Relaxed structures from a DFT study of interstitial H in amorphous In-Ga oxide (In:Ga = 1:1)

They can include metastable forms and reference structures, such as a clean host or a free molecule. Learned potentials proposed many of the starting structures, and made any amorphous part.

A periodic cell (Ga36HIn36O108, charge -1), relaxed in r2SCAN:
181
Lattice="13.2056 0 0 0 13.2056 0 0 0 13.2056" pbc="T T T"
Ga 1.884 6.342 0.236
In 10.644 4.777 0.429
Ga 12.579 8.632 0.517
In 1.057 3.25 0.609
O 6.371 8.489 0.557
O 4.44 3.225 0.807
O 7.165 3.39 0.827
Ga 5.81 4.574 0.834
O 9.187 6.447 0.788
O 2.997 7.61 0.941
Ga 2.42 9.348 1.028
In 6.596 12.834 1.041
O 9.675 2.623 1.142
O 11.764 11.144 1.382
O 1.661 5.072 1.541
O 1.675 11.889 1.463
O 4.55 0.128 1.581
In 11.31 1.455 1.614
O 0.649 9.377 1.634
Ga 7.45 9.533 1.668
O 9.273 9.294 1.77
O 2.17 1.834 1.87
O 7.718 11.334 1.889
Ga 4.003 1.87 2.035
O 5.506 5.888 2.046
Ga 9.924 7.58 2.048
In 4.867 7.953 2.035
O 11.709 7.991 1.987
O 3.798 9.918 2.095
O 12.941 2.592 2.372
O 10.816 5.135 2.443
In 9.781 11.292 2.367
Ga 0.141 11.434 2.397
In 8.129 2.613 2.594
O 10.133 0.141 2.706
In 3.595 11.841 2.72
O 6.997 0.895 2.76
O 12.896 13.192 2.951
O 6.514 8.896 3.112
Ga 0.92 1.345 3.154
Ga 12.807 8.595 3.405
O 7.291 4.328 3.522
In 12.076 4.025 3.647
In 2.286 5.806 3.588
O 9.248 7.218 3.705
O 3.745 7.33 3.677
O 4.52 1.893 3.825
Ga 5.709 5.272 3.789
O 9.624 3.126 4.043
O 3.999 4.553 4.046
In 9.167 5.183 4.028
O 0.631 7.226 3.955
O 0.094 10.406 3.97
Ga 5.915 0.687 4.234
O 2.211 12.18 4.247
O 4.951 12.287 4.445
In 11.274 0.039 4.478
O 0.763 4.551 4.5
O 10.279 11.215 4.524
O 11.42 8.762 4.683
O 1.61 1.611 4.817
Ga 7.012 8.382 4.768
O 6.433 6.629 4.862
O 11.976 2.177 4.961
O 11.374 5.305 5.145
Ga 4.156 3.119 5.291
O 7.487 11.764 5.3
Ga 10.012 7.672 5.396
Ga 2.669 0.245 5.545
Ga 1.349 10.941 5.504
Ga 10.236 2.404 5.603
In 3.885 8.057 5.57
O 8.565 8.938 5.632
Ga 11.818 10.411 5.564
O 9.652 0.669 5.739
O 5.657 9.311 5.722
Ga 5.758 11.169 5.731
O 6.746 1.28 5.771
In 0.001 6.368 5.763
O 12.541 12.271 5.795
Ga 8.978 10.739 5.873
O 5.756 3.848 5.967
O 8.965 5.976 6.028
O 2.243 6.527 6.001
O 2.648 9.678 5.953
In 0.842 3.182 6.059
O 3.83 1.379 6.378
Ga 8.037 0.152 6.481
O 2.902 3.758 6.582
In 6.879 5.735 6.723
O 0.093 9.981 6.661
O 11.303 7.318 6.821
O 1.986 12.283 6.86
O 4.764 6.651 7.009
O 10.543 10.361 7.061
Ga 6.617 2.702 7.192
O 10.053 3.19 7.196
In 10.677 5.196 7.175
Ga 3.287 5.489 7.161
O 13.021 4.886 7.45
O 5.4 11.633 7.499
O 8.526 11.816 7.527
In 12.984 0.002 7.586
O 0.196 2.006 7.577
In 1.593 8.807 7.654
O 7.305 7.312 8.049
O 7.847 1.36 8.079
O 7.246 4.253 8.137
Ga 3.557 1.858 8.178
O 10.958 0.105 8.342
In 11.394 8.737 8.355
In 3.415 11.506 8.418
O 5.289 2.386 8.484
O 3.638 9.109 8.487
Ga 10.224 11.64 8.556
In 5.41 8.02 8.663
In 9.8 1.849 8.834
O 2.845 5.553 8.916
In 0.896 6.462 8.945
In 6.986 11.266 8.936
O 9.901 5.814 8.956
O 3.446 0.295 9.229
In 13.103 3.378 9.153
O 2.335 2.745 9.285
Ga 8.61 7.125 9.295
O 1.506 10.28 9.378
O 0.557 12.783 9.415
O 9.64 8.61 9.484
O 11.603 10.578 9.546
O 12.352 7.421 9.643
O 6.534 9.463 9.743
O 11.004 3.409 9.751
In 6.317 1.401 9.954
O 5.37 6.4 9.969
O 9.024 11.397 10.013
In 6.468 4.677 10.078
Ga 0.062 11.179 10.082
O 0.743 4.864 10.341
O 4.233 11.005 10.337
Ga 2.606 4.345 10.402
In 1.734 1.037 10.483
O 6.829 12.698 10.452
O 13.103 1.909 10.614
Ga 10.071 4.957 10.576
O 1.644 7.698 10.642
In 2.954 9.331 10.663
O 7.352 2.959 10.766
O 8.202 6.022 10.802
O 9.631 1.11 10.864
O 4.466 3.994 10.898
H 2.093 6.979 11.134
In 9.889 9.754 11.226
Ga 12.324 7.2 11.435
Ga 8.741 12.731 11.385
Ga 4.561 6.477 11.614
In 4.521 12.549 11.611
O 5.082 1.31 11.744
In 11.401 2.221 11.653
O 4.511 8.322 11.662
O 11.103 5.909 11.803
In 6.129 9.655 11.828
O 9.743 3.773 11.997
O 2.875 5.778 11.963
O 8.157 8.958 12.023
O 13.137 11.473 11.964
O 2.507 13.071 12.027
O 2.248 2.856 12.078
Ga 4.092 2.767 12.217
O 11.615 8.84 12.177
O 9.937 11.557 12.409
In 8.278 2.433 12.561
O 5.998 5.715 12.572
O 2.35 10.127 12.572
In 7.744 7.012 12.656
Ga 1.574 11.767 12.83
O 7.932 0.402 12.863
O 5.71 11.412 12.892
Ga 11.619 12.004 12.922
O 11.819 0.6 13.034
O 0.255 7.125 12.959
O 12.281 3.432 13.177

A periodic cell (Ga36HIn36O108, charge -1), relaxed in HSE06:
181
Lattice="13.2056 0 0 0 13.2056 0 0 0 13.2056" pbc="T T T"
Ga 1.894 6.355 0.234
In 10.651 4.761 0.434
Ga 12.58 8.614 0.521
In 1.057 3.267 0.615
O 6.375 8.507 0.562
O 4.464 3.205 0.797
O 7.177 3.422 0.82
Ga 5.805 4.583 0.826
O 9.205 6.459 0.782
O 2.996 7.635 0.932
Ga 2.412 9.368 1.025
In 6.611 12.84 1.037
O 9.661 2.606 1.161
O 11.755 11.16 1.385
O 1.668 5.086 1.539
O 1.665 11.876 1.458
O 4.554 0.124 1.588
In 11.297 1.451 1.618
O 0.643 9.373 1.623
Ga 7.445 9.541 1.682
O 9.265 9.302 1.792
O 2.168 1.857 1.887
O 7.724 11.34 1.883
Ga 4.002 1.867 2.037
O 5.476 5.902 2.026
Ga 9.923 7.592 2.048
In 4.857 7.968 2.026
O 11.709 7.991 1.996
O 3.794 9.932 2.087
O 12.925 2.59 2.361
O 10.808 5.079 2.447
In 9.781 11.289 2.387
Ga 0.133 11.441 2.4
In 8.103 2.645 2.594
O 10.156 0.122 2.707
O 6.989 0.918 2.746
In 3.604 11.843 2.727
O 12.906 13.192 2.964
O 6.515 8.875 3.112
Ga 0.905 1.361 3.155
Ga 12.807 8.596 3.416
O 7.279 4.377 3.484
In 2.288 5.809 3.609
In 12.078 4.013 3.662
O 9.284 7.203 3.707
O 3.748 7.333 3.672
O 4.524 1.899 3.825
Ga 5.704 5.312 3.768
In 9.159 5.184 4.031
O 0.617 7.214 3.963
O 0.106 10.405 3.964
O 9.536 3.134 4.084
O 4.015 4.57 4.056
Ga 5.918 0.687 4.227
O 2.237 12.173 4.255
O 4.983 12.275 4.42
In 11.274 0.041 4.479
O 0.763 4.537 4.498
O 10.282 11.21 4.528
O 11.43 8.769 4.698
O 1.572 1.604 4.828
Ga 7.001 8.386 4.778
O 11.927 2.167 4.911
O 6.433 6.632 4.879
O 11.382 5.3 5.151
Ga 4.187 3.13 5.291
O 7.5 11.749 5.309
Ga 10.019 7.676 5.396
Ga 1.373 10.926 5.501
Ga 2.64 0.251 5.554
Ga 10.214 2.399 5.599
In 3.887 8.054 5.562
O 8.565 8.931 5.622
Ga 11.828 10.417 5.578
O 9.652 0.662 5.734
O 5.647 9.32 5.705
Ga 5.768 11.174 5.727
O 6.733 1.25 5.779
In 0.002 6.354 5.764
O 12.517 12.282 5.808
Ga 8.987 10.73 5.875
O 5.785 3.827 5.982
O 8.96 5.965 6.028
O 2.244 6.517 5.973
O 2.652 9.653 5.959
In 0.894 3.206 6.076
O 3.8 1.39 6.375
Ga 8.046 0.148 6.48
O 2.923 3.781 6.558
O 0.115 9.992 6.644
In 6.877 5.73 6.733
O 11.294 7.314 6.827
O 1.999 12.265 6.854
O 4.758 6.672 7.01
Ga 3.286 5.507 7.15
O 10.543 10.343 7.065
Ga 6.625 2.685 7.214
O 10.092 3.182 7.198
In 10.669 5.194 7.165
O 13.036 4.892 7.439
O 5.411 11.621 7.498
O 8.531 11.812 7.527
In 12.966 0.024 7.578
O 0.183 2.026 7.558
In 1.593 8.822 7.665
O 7.881 1.381 8.06
O 7.297 7.297 8.069
Ga 3.574 1.813 8.188
O 7.203 4.26 8.163
O 10.954 0.093 8.335
In 11.38 8.709 8.373
In 3.436 11.489 8.414
O 5.308 2.308 8.49
O 3.65 9.129 8.499
Ga 10.233 11.624 8.551
In 5.41 8.024 8.679
In 9.821 1.838 8.824
O 2.85 5.546 8.9
In 7 11.273 8.93
O 9.9 5.79 8.957
In 0.917 6.48 8.955
In 13.092 3.386 9.142
O 3.401 0.261 9.214
O 2.359 2.721 9.28
Ga 8.612 7.1 9.302
O 1.513 10.29 9.384
O 0.519 12.787 9.4
O 9.648 8.575 9.511
O 11.614 10.556 9.525
O 12.369 7.423 9.661
O 6.518 9.489 9.741
O 11.008 3.4 9.756
In 6.329 1.405 9.998
O 5.37 6.408 9.981
O 9.045 11.377 10.004
In 6.462 4.687 10.101
Ga 0.057 11.178 10.067
O 0.763 4.854 10.308
O 4.225 11.027 10.347
Ga 2.617 4.335 10.375
O 6.896 12.718 10.422
In 1.715 1.024 10.457
O 13.106 1.919 10.596
Ga 10.077 4.939 10.581
O 1.689 7.702 10.632
In 2.962 9.349 10.665
O 9.646 1.111 10.85
O 7.32 2.971 10.814
O 8.207 6.012 10.813
O 4.461 3.985 10.895
H 2.125 6.986 11.131
In 9.873 9.75 11.231
Ga 12.294 7.198 11.445
Ga 8.746 12.74 11.362
Ga 4.562 6.505 11.622
In 4.468 12.538 11.649
O 5.033 1.289 11.715
In 11.416 2.216 11.65
O 4.523 8.347 11.656
O 11.103 5.888 11.809
In 6.138 9.665 11.829
O 9.758 3.755 12.006
O 2.888 5.793 11.968
O 8.146 8.944 12.011
O 13.117 11.479 11.954
O 2.465 13.073 12.018
O 2.24 2.866 12.096
Ga 4.076 2.764 12.213
O 11.588 8.826 12.197
O 9.932 11.558 12.388
In 8.287 2.438 12.58
O 5.999 5.738 12.575
O 2.348 10.146 12.568
In 7.752 7.012 12.662
O 7.92 0.415 12.843
Ga 1.542 11.768 12.83
O 0.26 7.128 12.943
O 5.724 11.432 12.871
Ga 11.604 12.006 12.923
O 11.792 0.603 13.039
O 12.288 3.431 13.169

A periodic cell (Ga36In36O108), relaxed in r2SCAN:
180
Lattice="13.2056 0 0 0 13.2056 0 0 0 13.2056" pbc="T T T"
Ga 1.841 6.327 0.118
In 10.63 4.773 0.443
O 6.308 8.496 0.532
Ga 12.533 8.677 0.513
In 1.042 3.176 0.619
O 4.432 3.254 0.839
O 7.158 3.46 0.85
Ga 5.781 4.626 0.817
O 9.181 6.451 0.775
In 6.578 12.841 1.005
O 2.919 7.494 1.081
Ga 2.367 9.239 1.07
O 9.657 2.607 1.153
O 11.775 11.063 1.307
O 1.573 5.064 1.449
O 1.608 11.847 1.38
O 4.583 0.193 1.624
Ga 7.447 9.531 1.585
In 11.28 1.433 1.651
O 0.617 9.333 1.706
O 9.271 9.276 1.766
O 7.714 11.331 1.835
O 2.19 1.788 1.888
O 11.728 7.929 1.977
Ga 4.012 1.935 2.1
O 5.555 5.945 2.052
Ga 9.924 7.563 2.056
In 4.85 7.959 2.095
O 3.757 9.907 2.061
O 12.97 2.493 2.389
In 9.781 11.263 2.351
Ga 0.107 11.353 2.373
O 10.855 5.107 2.452
In 3.509 11.88 2.48
In 8.12 2.654 2.607
O 10.181 0.07 2.737
O 6.996 0.923 2.758
O 12.927 13.092 3.004
O 6.546 8.876 3.051
Ga 0.973 1.238 3.2
In 2.296 5.825 3.396
Ga 12.872 8.529 3.4
In 12.125 3.965 3.622
O 7.328 4.358 3.588
O 9.278 7.186 3.721
Ga 5.757 5.337 3.798
O 3.71 7.393 3.82
O 4.53 1.98 3.886
O 4.025 4.614 3.93
O 9.681 3.066 4.025
O 0.698 7.168 4
O 0.084 10.373 4
In 9.248 5.141 4.069
O 2.261 12.332 4.053
Ga 5.97 0.823 4.268
O 0.776 4.582 4.486
O 10.394 11.142 4.509
In 11.363 13.097 4.51
Ga 7.043 8.443 4.724
O 11.503 8.63 4.715
O 4.848 12.559 4.707
O 1.734 1.57 4.824
O 6.417 6.711 4.897
O 12.044 2.025 4.953
O 11.358 5.144 5.172
O 7.561 11.875 5.245
Ga 4.143 3.287 5.308
Ga 1.42 11.202 5.323
Ga 3.071 0.274 5.421
Ga 9.98 7.653 5.43
Ga 10.312 2.33 5.577
In 3.925 8.415 5.609
O 8.586 8.98 5.6
O 5.718 9.52 5.564
O 2.215 9.601 5.691
Ga 11.937 10.211 5.675
O 9.755 0.586 5.76
O 6.867 1.406 5.776
In 13.071 6.354 5.77
Ga 9.041 10.786 5.84
Ga 5.852 11.347 5.774
O 12.82 12.044 5.872
In 0.926 3.146 5.993
O 5.748 3.947 6.005
O 8.954 5.954 6.042
O 2.801 4.09 6.35
Ga 8.095 0.189 6.502
O 3.832 1.621 6.456
In 6.887 5.76 6.715
O 2.336 12.279 6.703
O 11.223 7.221 6.844
O 1.625 6.845 6.915
O 4.567 6.802 6.937
O 10.546 10.378 7.03
O 13.014 9.459 7.089
Ga 6.63 2.751 7.208
O 10.06 3.118 7.166
In 10.641 5.129 7.229
Ga 3.156 5.662 7.234
O 0.183 2.07 7.53
O 5.585 11.806 7.542
O 8.563 11.818 7.507
In 12.968 0.094 7.55
O 12.901 4.91 7.602
In 1.73 8.953 7.719
O 3.887 9.405 7.782
O 7.243 7.337 8.042
O 7.868 1.347 8.115
O 7.276 4.285 8.146
O 10.99 0.098 8.32
Ga 3.665 1.773 8.301
In 11.467 8.71 8.352
In 3.574 11.506 8.376
Ga 10.26 11.623 8.536
O 5.359 2.422 8.559
In 5.31 8.062 8.644
In 9.812 1.832 8.842
O 2.84 5.223 8.936
In 7.078 11.222 8.948
O 9.881 5.829 8.987
In 0.956 6.235 9.056
In 13.041 3.337 9.163
O 3.652 0.204 9.34
O 2.362 2.592 9.327
Ga 8.571 7.141 9.282
O 0.653 12.811 9.293
O 2.283 7.816 9.439
O 1.602 10.404 9.395
O 9.706 8.562 9.501
O 11.601 10.614 9.56
O 12.632 7.537 9.678
O 6.528 9.42 9.736
O 10.956 3.402 9.77
O 5.3 6.401 9.905
In 6.416 1.383 9.978
Ga 0.067 11.24 9.988
O 9.04 11.4 9.996
In 6.417 4.671 10.071
O 4.243 10.821 10.341
In 1.703 0.998 10.543
Ga 2.603 4.21 10.496
O 0.73 4.698 10.466
O 6.83 12.65 10.479
O 13.036 1.821 10.591
Ga 9.999 4.949 10.591
In 2.832 9.275 10.749
O 7.377 2.991 10.779
O 8.154 6.042 10.8
O 9.632 1.09 10.862
O 4.481 3.944 10.962
In 9.838 9.762 11.22
Ga 12.219 7.243 11.415
In 4.552 12.53 11.441
Ga 8.738 12.729 11.401
Ga 4.48 6.461 11.546
In 11.374 2.214 11.68
O 4.415 8.297 11.709
O 5.158 1.266 11.798
O 11.09 5.901 11.784
In 6.036 9.653 11.812
O 2.822 5.755 11.897
O 13.107 11.527 11.872
O 9.728 3.778 12.025
O 8.103 8.993 12.039
O 2.53 12.944 11.973
O 2.278 2.751 12.108
O 11.528 8.847 12.193
Ga 4.143 2.697 12.266
O 9.91 11.558 12.417
O 5.941 5.743 12.541
In 8.245 2.457 12.596
O 2.131 9.954 12.596
In 7.7 7.026 12.66
O 0.336 7.308 12.788
Ga 1.53 11.688 12.761
O 7.936 0.421 12.868
O 5.618 11.424 12.886
Ga 11.605 12.007 12.885
O 11.807 0.593 13.066
O 12.266 3.412 13.203
